Relaxed point defects in Ga3AlP4 (I-42m)

Each is one defect in a periodic cell, named by the atoms that it adds and removes. Nearby atoms may have rearranged, and its site needn't be the most stable one. Unless it was free, the lattice is the bulk crystal's, which may come from another functional.

One interstitial O atom (Al6Ga18OP24, charge -2), loosely relaxed in r2SCAN:
49
Lattice="2.7296 -8.1887 -5.459 2.7296 8.1887 -5.459 8.1887 -2.7296 5.459" pbc="T T T"
Ga 5.531 -2.706 -8.151
P 6.866 -4.093 -6.796
P 4.103 -1.351 -6.803
P 9.572 -1.331 -6.835
P 6.826 1.388 -6.793
P 4.131 4.119 -6.825
Al 5.415 -5.459 -5.482
Ga 8.207 -2.674 -5.458
Ga 2.778 2.75 -5.462
Ga 2.745 -2.699 -5.386
Al 5.458 0.018 -5.438
P 6.733 -6.799 -4.1
P 4.145 -4.052 -4.073
P 9.582 -3.918 -4.072
P 6.822 -1.351 -4.104
P 12.315 -1.337 -4.068
P 4.077 1.357 -4.098
P 9.578 1.386 -4.09
P 6.829 4.111 -4.11
P 4.113 6.845 -4.086
Ga 8.386 -5.591 -2.897
Ga 8.2 0.013 -2.771
Ga 5.451 2.744 -2.785
Ga 5.446 -8.157 -2.725
Ga 2.77 -5.419 -2.735
Ga 5.498 -2.707 -2.659
Ga 10.942 -2.655 -2.684
Ga 2.73 0.026 -2.654
Ga 10.887 2.773 -2.667
Ga 8.216 5.391 -2.669
P 6.82 1.376 -1.511
P 6.899 -4.138 -1.41
P 1.301 1.408 -1.393
P 4.158 -1.298 -1.313
P 9.55 -1.317 -1.333
P 9.594 -6.805 -1.245
P 9.466 3.998 -1.231
Al 8.211 -8.174 0.031
Ga 5.505 -5.416 -0.013
Al 8.193 -2.766 -0.004
Al 2.774 -2.678 -0.012
Ga 5.632 0.161 0.149
Al 7.954 2.487 0.267
O 6.891 1.417 1.321
P 9.561 -4.07 1.416
P 6.828 -1.485 1.385
P 9.727 1.383 1.395
Ga 8.063 0.167 2.564
Ga 8.174 -2.735 5.437

One interstitial O atom (Al6Ga18OP24), loosely relaxed in r2SCAN:
49
Lattice="2.7296 -8.1887 -5.459 2.7296 8.1887 -5.459 8.1887 -2.7296 5.459" pbc="T T T"
Ga 5.426 -0.05 -10.82
Ga 8.171 0.028 -8.163
Ga 5.444 2.759 -8.168
Ga 5.555 -2.76 -8.045
P 4.085 -1.362 -6.817
P 9.533 -1.328 -6.803
P 6.803 1.393 -6.8
P 4.067 4.118 -6.805
P 6.885 -4.108 -6.719
Ga 2.739 2.71 -5.456
Al 5.476 -5.46 -5.391
Ga 2.74 -2.713 -5.427
Ga 8.131 -2.614 -5.408
Al 5.421 0.03 -5.448
Ga 8.175 2.754 -5.443
Al 5.443 5.475 -5.437
P 4.102 -4.078 -4.06
P 9.442 -3.943 -4.072
P 6.764 -1.296 -4.063
P 12.268 -1.339 -4.072
P 4.061 1.363 -4.071
P 9.543 1.384 -4.088
P 6.807 4.118 -4.085
P 6.838 -6.813 -4.045
P 4.086 6.793 -4.027
Ga 5.421 2.75 -2.752
Ga 8.221 -5.441 -2.716
Ga 5.47 -2.72 -2.687
Ga 10.905 -2.705 -2.715
Ga 2.737 -0.021 -2.675
Ga 8.177 0.035 -2.716
Ga 10.89 2.751 -2.717
P 9.535 -1.339 -1.35
P 6.76 1.393 -1.413
P 9.532 4.159 -1.387
P 9.595 -6.816 -1.348
P 6.839 -4.094 -1.336
P 4.117 -1.359 -1.312
P 1.398 1.262 -1.214
Al 7.922 2.987 -0.164
Al 8.191 -8.156 0.005
Al 8.193 -2.714 0.028
Ga 5.478 0.045 0.033
O 8.617 2.083 1.104
P 9.553 -4.084 1.394
P 6.851 -1.33 1.388
P 9.761 1.136 1.671
Ga 5.438 -2.667 2.717
Ga 8.239 -0.142 2.903
